Relaxed point defects in PdGe2 (I4/mcm)

Each is one defect in a periodic cell, named by the atoms that it adds and removes. Nearby atoms may have rearranged, and its site needn't be the most stable one. Unless it was free, the lattice is the bulk crystal's, which may come from another functional.

One Pd vacancy (Ge32Pd15), relaxed in r2SCAN:
47
Lattice="6.0353 -6.0353 5.5428 6.0353 6.0353 5.5428 -6.0353 6.0353 5.5428" pbc="T T T"
Ge 1.975 -0.837 2.562
Ge 0.837 1.975 2.562
Pd 0 0 4.084
Pd -3.01 3.025 4.157
Pd 3.025 3.01 4.157
Ge 3.928 -0.941 5.522
Ge 2.101 0.893 5.52
Ge -0.893 2.101 5.52
Ge 5.131 2.103 5.519
Ge 0.941 3.928 5.522
Ge -2.103 5.131 5.519
Ge 5.198 -4.06 5.752
Ge 4.06 5.198 5.752
Pd 2.981 -2.981 6.929
Pd 0 0 6.929
Pd 6.035 0 6.929
Pd -2.981 2.981 6.929
Pd 2.981 2.981 6.929
Pd 0 6.035 6.929
Ge 5.198 4.06 8.105
Ge 4.06 6.872 8.105
Ge 5.131 -2.103 8.338
Ge 2.101 -0.893 8.337
Ge 8.143 -0.941 8.336
Ge 3.928 0.941 8.336
Ge 0.893 2.101 8.337
Ge 6.939 2.103 8.338
Ge -0.941 3.928 8.336
Ge 2.103 5.131 8.338
Ge -2.103 6.939 8.338
Ge 0.941 8.143 8.336
Pd 6.035 0 9.7
Pd 3.01 3.025 9.7
Pd 9.045 3.01 9.7
Pd 0 6.035 9.7
Pd 0 0 9.773
Ge 8.138 0.904 11.062
Ge 5.095 2.108 11.064
Ge 0.904 3.932 11.062
Ge 6.928 3.934 11.063
Ge 3.934 5.142 11.063
Ge 2.108 6.976 11.064
Ge 1.975 0.837 11.295
Ge 0.837 10.096 11.295
Pd 3.054 3.054 12.471
Ge 5.142 3.934 13.88
Ge 3.934 6.928 13.88

One Ge vacancy (Ge31Pd16), relaxed in r2SCAN:
47
Lattice="6.0353 -6.0353 5.5428 6.0353 6.0353 5.5428 -6.0353 6.0353 5.5428" pbc="T T T"
Ge 0.997 2.121 2.359
Ge 2.634 -0.811 3.307
Pd 0.388 0.239 3.81
Pd 2.521 3.032 4.278
Ge -2.591 5.035 5.199
Ge 4.046 4.861 5.309
Ge 5.05 -3.854 5.366
Ge 4.938 2.01 5.496
Ge 4.104 -1.035 5.635
Ge -1.155 1.929 5.61
Ge 2.156 0.889 5.684
Ge 0.604 3.787 5.679
Pd 5.845 6.051 6.599
Pd 0.483 6.135 6.905
Pd 6.13 0.206 7.014
Pd 2.97 3.091 7.038
Pd -2.888 3.407 7.173
Pd 3.094 -2.789 7.253
Ge 5.359 -2.053 7.994
Ge 2.156 -0.633 8.137
Ge 6.953 2.358 8.144
Ge -0.743 4.3 8.073
Ge 8.214 -0.805 8.19
Ge 0.965 8.248 8.23
Ge 4.04 1.103 8.309
Ge 5.121 4.187 8.409
Ge 2.294 5.237 8.438
Ge 4.105 7.133 8.401
Ge -1.555 7.065 8.544
Ge 0.983 2.418 8.656
Pd 0.022 0.177 9.312
Pd 5.665 -0.306 9.806
Pd 8.775 2.811 9.914
Pd 3.16 3.083 9.87
Pd 2.656 8.698 10.043
Pd 0.404 4.336 10.345
Ge 8.179 0.513 10.604
Ge 1.85 6.45 10.793
Ge 1.985 1.08 11.126
Ge 5.106 1.894 11.114
Ge 6.936 3.623 11.346
Ge 3.795 4.994 11.424
Ge 0.801 9.807 11.412
Pd 6.026 5.841 12.039
Pd 3.304 2.844 12.718
Ge 3.998 7.177 13.735
Ge 5.228 4.041 13.83
